Relaxed point defects in Ba2ThO4 (Pbca)

Each is one defect in a periodic cell, named by the atoms that it adds and removes. Nearby atoms may have rearranged, and its site needn't be the most stable one. Unless it was free, the lattice is the bulk crystal's, which may come from another functional.

Th in place of one O atom (Ba32O63Th17, charge -3, atomic moments summing to 0.4 μB), loosely relaxed in r2SCAN:
112
Lattice="-12.8408 0 0 0 0 13.6144 -6.4204 12.8156 0" pbc="T T T"
Th -12.923 6.386 0.005
Th -16.151 9.552 0.045
Th -12.853 12.747 0.038
O -11.14 4.903 0.098
O -4.471 5.053 0.116
O -11.314 1.809 0.197
O -5.029 1.759 0.314
Th -9.517 9.542 0.254
O -11.089 11.303 0.32
O -5.241 8.163 0.442
O -17.434 11.452 0.446
O -11.445 8.176 0.525
Th -7.335 7.21 1.962
Ba -9.584 0.25 2.091
Ba -3.131 0.154 2.093
Ba -12.87 3.212 2.068
Ba -6.541 3.371 2.133
Ba -3.416 6.59 2.064
Ba -12.942 9.805 2.113
O -0.401 0.284 2.226
O -9.183 2.87 2.156
O -2.693 3.09 2.169
O -13.265 6.007 2.211
O -15.533 9.384 2.252
Ba -6.348 10.239 2.309
O -9.017 10.453 2.287
O -13.381 12.53 2.266
Ba -10.302 6.185 2.362
O -5.804 2.859 4.517
O -12.318 2.882 4.579
O -3.442 6.151 4.608
O -12.277 9.385 4.58
O -16.548 12.571 4.62
O -10.134 12.694 4.593
Ba -6.332 0.173 4.71
Ba -9.661 3.395 4.666
Ba -3.213 3.409 4.665
Ba -13.128 6.667 4.671
Ba -16.151 9.849 4.72
Ba -9.583 9.79 4.679
Ba -12.746 0.185 4.792
O -5.888 9.897 4.846
O -10.737 5.855 4.866
Ba -6.318 6.924 4.873
O -8.226 1.811 6.335
O -14.725 8.313 6.435
O -1.812 1.856 6.479
O -7.888 4.982 6.496
O -14.179 5.056 6.533
O -14.173 11.459 6.466
O -7.777 11.539 6.548
O -8.263 8.306 6.633
Th -6.403 3.203 6.714
Th -3.219 0.012 6.814
Th -12.779 3.235 6.81
Th -16.052 6.416 6.839
Th -9.702 6.393 6.774
Th -12.827 9.592 6.814
Th -9.595 0.007 6.87
Th -6.424 9.715 7.009
O -4.575 4.574 7.15
O -11.428 1.376 7.206
O -5.067 1.361 7.187
O -11.006 10.973 7.216
O -11.496 7.777 7.289
O -5.048 7.812 7.287
O -11.002 4.565 7.463
O -17.381 11.038 7.479
Ba -6.574 6.148 8.825
Ba -3.138 2.984 8.85
Ba -9.443 3.075 8.927
O -6.822 3.397 8.948
Ba -12.816 6.158 8.928
Ba -9.622 9.353 8.949
Ba -12.835 12.536 8.871
Ba -6.567 12.769 8.919
O -13.397 3.301 9.041
O -15.384 6.637 9.003
Ba -15.946 9.347 9.001
O -8.955 0.331 9.068
O -2.796 0.26 9.089
O -9.181 6.59 9.077
O -13.323 9.834 9.082
O -7.097 10.031 9.171
O -5.578 6.893 11.062
Ba -6.274 2.63 11.301
O -10.216 3.284 11.317
O -3.764 3.372 11.311
O -12.287 0.149 11.36
Ba -15.9 6.12 11.42
O -12.409 6.749 11.4
O -16.569 9.926 11.438
O -12.312 12.68 11.398
Ba -12.729 2.989 11.525
O -10.042 9.615 11.546
Ba -16.1 12.625 11.514
Ba -9.794 6.378 11.589
Ba -12.686 9.516 11.631
Ba -6.38 9.524 11.575
Ba -9.654 12.422 11.572
O -7.706 4.47 12.354
Th -6.319 6.146 13.011
O -8.185 1.378 13.15
O -1.793 1.375 13.113
O -14.238 4.556 13.083
O -8.032 7.758 13.166
O -7.823 11.065 13.231
O -14.772 7.742 13.254
O -14.296 10.938 13.335
Th -3.205 3.158 13.549
Th -9.506 3.279 13.471
Th -12.806 0.047 13.581

Th in place of one O atom (Ba32O63Th17, charge -5, atomic moments summing to 0.6 μB), relaxed in r2SCAN:
112
Lattice="-12.8408 0 0 0 0 13.6144 -6.4204 12.8156 0" pbc="T T T"
Th -9.62 9.561 0.012
Th -12.81 12.789 0.048
Th -9.483 3.295 0.095
O -4.582 4.896 0.138
O -11.255 1.762 0.199
O -11.552 8.255 0.247
O -4.929 1.719 0.343
O -11.253 4.815 0.323
O -17.484 11.317 0.458
O -10.982 11.406 0.468
Ba -3.411 6.556 2.028
Ba -9.56 0.089 2.089
Ba -12.874 3.188 2.083
Ba -6.416 3.387 2.11
O -13.443 6.141 2.124
Ba -12.841 9.811 2.09
Ba -3.036 0.236 2.157
O -0.343 0.396 2.182
O -9.074 2.578 2.239
O -2.679 3.027 2.192
O -9.338 9.101 2.213
O -15.403 9.294 2.167
Th -7.694 7.205 2.262
O -13.384 12.432 2.254
Ba -6.518 10.179 2.388
Ba -10.699 6.636 2.502
O -12.28 2.819 4.54
O -3.826 0.008 4.592
O -5.84 2.847 4.571
Ba -9.605 3.464 4.556
O -12.332 9.367 4.578
Ba -16.088 9.755 4.646
O -16.497 12.448 4.607
Ba -6.402 0.221 4.673
Ba -3.284 3.486 4.669
O -3.31 6.375 4.659
Ba -13.341 6.738 4.662
Ba -9.483 9.794 4.722
Ba -12.72 0.11 4.75
O -11.003 5.759 4.9
Ba -6.286 6.882 4.94
O -5.78 9.882 4.885
O -8.247 1.838 6.326
O -1.826 1.905 6.43
O -7.952 4.981 6.452
O -14.713 8.353 6.544
O -14.142 11.499 6.493
O -14.223 5.04 6.594
O -7.774 11.552 6.609
Th -12.746 3.246 6.74
Th -6.435 3.222 6.747
Th -9.775 6.406 6.683
O -8.207 8.294 6.743
Th -9.591 0.015 6.836
Th -3.223 0.064 6.785
Th -12.788 9.635 6.805
Th -16.052 6.455 6.927
Th -6.389 9.736 7.035
O -4.598 4.611 7.124
O -11.424 1.38 7.177
O -5.066 1.411 7.245
O -10.964 11.009 7.221
O -11.501 7.808 7.326
O -5.003 7.864 7.369
O -11.022 4.582 7.481
O -17.386 11.093 7.52
Ba -3.069 3.033 8.844
Ba -6.681 6.224 8.753
Ba -0.117 0.001 8.916
Ba -9.509 3.065 8.913
Ba -12.806 6.142 8.934
Ba -9.591 9.351 8.915
Ba -12.82 12.597 8.898
O -13.293 3.188 9.025
O -6.921 3.456 8.976
O -9.254 6.562 9.009
Ba -15.897 9.449 8.981
O -13.309 9.9 9.05
O -8.955 0.35 9.051
O -2.761 0.331 9.054
O -15.408 6.646 9.093
O -7.03 9.984 9.225
O -6.063 6.596 11.145
O -3.763 3.179 11.297
O -12.158 6.526 11.345
O -5.857 0.013 11.407
O -12.267 0.208 11.359
Ba -6.337 2.828 11.399
O -10.048 3.388 11.408
O -10.108 9.88 11.402
O -16.558 10.106 11.354
Ba -9.609 6.136 11.523
Ba -3.328 6.209 11.496
Ba -12.724 9.486 11.533
Ba -9.655 12.624 11.54
Ba -16.069 12.736 11.518
Ba -12.619 3.038 11.556
Ba -6.299 9.489 11.606
O -7.64 4.431 12.878
O -14.332 4.644 12.925
O -14.53 7.892 12.86
O -1.689 1.43 13.129
O -8.151 1.39 13.2
O -8.218 7.777 13.212
O -4.566 7.844 13.212
O -14.205 10.984 13.227
Th -6.355 6.312 13.353
O -7.835 11.064 13.363
Th -3.173 3.153 13.522
Th -12.921 6.372 13.496
Th -12.754 0.023 13.591
Th -16.014 9.563 13.554

Th in place of one Ba atom (Ba31O64Th17, charge +2), relaxed in r2SCAN:
112
Lattice="-12.8408 0 0 0 0 13.6144 -6.4204 12.8156 0" pbc="T T T"
Th -6.426 0.002 0.004
Th -3.208 3.212 0.003
Th -16.064 9.63 0.002
Th -9.63 9.627 0.036
Th -12.829 0.021 0.079
O -5.05 1.844 0.407
O -11.488 1.861 0.403
O -11.002 5.063 0.377
O -4.578 5.058 0.357
O -11.484 8.275 0.402
O -5.082 8.291 0.398
O -10.994 11.478 0.431
O -17.421 11.5 0.481
Ba -3.143 0.239 2.116
Ba -9.594 0.252 2.14
Ba -6.492 3.438 2.075
Ba -12.901 3.452 2.085
Ba -16 6.626 2.084
Ba -9.57 6.616 2.099
Ba -12.918 9.842 2.103
O -9.104 2.99 2.228
O -2.67 3.005 2.23
O -13.387 6.182 2.223
O -6.954 6.188 2.225
O -15.516 9.373 2.232
O -9.057 9.358 2.249
Ba -6.452 9.801 2.157
O -13.43 12.587 2.233
O -6.853 12.788 2.599
O -12.262 2.631 4.524
O -5.904 2.995 4.559
O -10.215 6.162 4.579
O -3.731 6.215 4.586
O -5.832 9.267 4.608
O -12.306 9.378 4.59
O -10.196 12.541 4.57
O -16.981 12.582 4.605
Ba -6.339 0.219 4.676
Ba -9.651 3.442 4.693
Ba -3.297 3.441 4.674
Ba -6.35 6.585 4.707
Ba -12.82 6.696 4.686
Ba -16.097 9.745 4.711
Ba -9.705 9.802 4.679
Th -12.746 0.381 4.783
O -1.661 1.686 6.065
O -7.53 11.641 6.127
O -14.23 4.963 6.33
O -14.257 11.448 6.288
O -8.286 1.789 6.361
O -7.822 5.007 6.416
O -14.65 8.227 6.432
O -8.28 8.284 6.437
Th -12.849 3.21 6.806
Th -6.419 3.182 6.782
Th -9.644 6.412 6.794
Th -3.21 6.399 6.816
Th -12.835 9.638 6.817
Th -6.394 9.612 6.797
Th -16.066 12.771 6.822
Th -9.581 12.793 6.758
O -11.682 1.153 6.935
O -10.989 4.492 7.15
O -4.964 1.371 7.151
O -4.596 4.563 7.183
O -11.499 7.762 7.232
O -10.92 10.954 7.195
O -5.049 7.77 7.263
O -17.347 10.902 7.269
Ba -3.188 2.992 8.926
Ba -9.501 3.059 8.925
Ba -12.88 6.167 8.928
Ba -6.486 6.158 8.912
Ba -9.606 9.333 8.942
Ba -12.913 12.668 8.91
O -9.177 0.318 9.019
O -2.602 0.286 8.963
O -13.374 3.316 8.993
O -6.908 3.359 9.032
O -15.469 6.568 9.036
O -9.114 6.55 9.026
Ba -15.983 9.337 8.965
O -13.391 9.947 9.029
O -7.044 9.939 8.989
Ba -6.446 12.588 8.965
O -5.863 0.234 11.368
O -10.19 3.423 11.369
O -3.73 3.402 11.37
O -12.294 6.687 11.365
O -5.881 6.686 11.365
O -16.658 9.897 11.399
O -10.117 9.911 11.406
O -12.347 0.196 11.477
Ba -12.789 2.968 11.523
Ba -6.342 2.987 11.541
Ba -9.696 6.199 11.533
Ba -3.282 6.191 11.521
Ba -12.749 9.443 11.512
Ba -6.41 9.433 11.515
Ba -16.129 12.616 11.525
Ba -9.67 12.62 11.498
O -8.28 1.357 13.233
O -14.19 4.556 13.215
O -7.791 4.577 13.205
O -14.711 7.778 13.204
O -8.274 7.786 13.203
O -14.209 10.975 13.198
O -1.83 1.347 13.282
O -7.757 11.003 13.395
Th -9.632 3.22 13.605
Th -12.849 6.432 13.603
Th -6.426 6.433 13.602

Th in place of one Ba atom (Ba31O64Th17, charge +1, atomic moments summing to 0.3 μB), loosely relaxed in r2SCAN:
112
Lattice="-12.8408 0 0 0 0 13.6144 -6.4204 12.8156 0" pbc="T T T"
Th -6.426 0.002 0.006
Th -16.061 9.631 0.001
Th -9.629 9.629 0.037
Th -12.828 0.021 0.075
O -4.578 5.064 0.349
O -11.487 1.865 0.392
O -5.058 1.85 0.399
O -10.999 5.067 0.372
O -11.486 8.279 0.402
O -5.082 8.294 0.397
O -10.988 11.483 0.439
O -17.414 11.502 0.466
Ba -3.128 0.253 2.137
Ba -12.911 3.435 2.104
Ba -6.497 3.435 2.082
Ba -15.997 6.62 2.089
Ba -9.564 6.611 2.1
Ba -12.924 9.842 2.109
Ba -9.601 0.257 2.15
O -9.111 2.999 2.221
O -2.693 3.028 2.221
O -13.382 6.184 2.221
O -6.946 6.184 2.225
O -9.06 9.349 2.247
O -15.521 9.366 2.229
Ba -6.452 9.802 2.169
O -13.427 12.587 2.23
O -6.832 12.773 2.566
O -12.254 2.628 4.517
O -5.898 2.999 4.559
O -10.203 6.174 4.578
O -3.725 6.202 4.586
O -5.831 9.224 4.605
O -12.307 9.372 4.589
O -10.22 12.525 4.571
O -16.977 12.567 4.605
Ba -6.357 0.227 4.68
Ba -9.66 3.438 4.697
Ba -3.281 3.434 4.68
Ba -6.345 6.566 4.71
Ba -12.821 6.679 4.691
Ba -16.1 9.743 4.71
Ba -9.704 9.8 4.685
Th -12.751 0.38 4.763
O -1.663 1.682 6.083
O -7.545 11.633 6.128
O -14.262 11.445 6.293
O -8.28 1.793 6.375
O -14.238 4.961 6.351
O -7.823 5.008 6.424
O -14.646 8.227 6.433
O -8.278 8.283 6.441
Th -12.846 3.205 6.809
Th -6.418 3.183 6.783
Th -9.644 6.413 6.798
Th -3.207 6.399 6.82
Th -12.835 9.64 6.817
Th -6.394 9.615 6.788
Th -16.072 12.777 6.821
Th -9.586 12.795 6.753
O -11.686 1.143 6.93
O -4.968 1.373 7.153
O -10.988 4.499 7.159
O -4.601 4.57 7.187
O -11.496 7.766 7.233
O -10.92 10.95 7.196
O -5.046 7.772 7.262
O -17.346 10.9 7.264
Ba -3.183 2.988 8.913
Ba -9.499 3.06 8.919
Ba -12.89 6.166 8.924
Ba -6.486 6.168 8.91
Ba -9.594 9.342 8.936
Ba -12.921 12.67 8.901
O -9.181 0.321 9.024
O -2.618 0.279 8.969
O -13.373 3.339 9.002
O -6.903 3.368 9.037
O -15.479 6.59 9.043
O -9.11 6.564 9.032
Ba -15.979 9.35 8.958
O -7.031 9.932 8.988
O -13.384 9.951 9.033
Ba -6.456 12.588 8.951
O -5.87 0.228 11.368
O -10.177 3.428 11.367
O -3.724 3.4 11.366
O -12.301 6.691 11.367
O -5.883 6.69 11.368
O -16.647 9.894 11.399
O -10.114 9.917 11.408
O -12.358 0.196 11.469
Ba -12.778 2.969 11.516
Ba -6.337 2.987 11.538
Ba -9.702 6.202 11.531
Ba -3.281 6.188 11.518
Ba -12.746 9.442 11.509
Ba -6.4 9.44 11.512
Ba -16.142 12.615 11.523
Ba -9.673 12.622 11.501
O -8.28 1.357 13.231
O -14.188 4.555 13.215
O -7.787 4.578 13.205
O -14.712 7.774 13.207
O -8.276 7.786 13.2
O -14.203 10.971 13.2
O -1.833 1.348 13.285
O -7.752 10.996 13.395
Th -9.632 3.222 13.601
Th -3.21 3.215 13.612
Th -12.847 6.431 13.603
Th -6.427 6.436 13.602
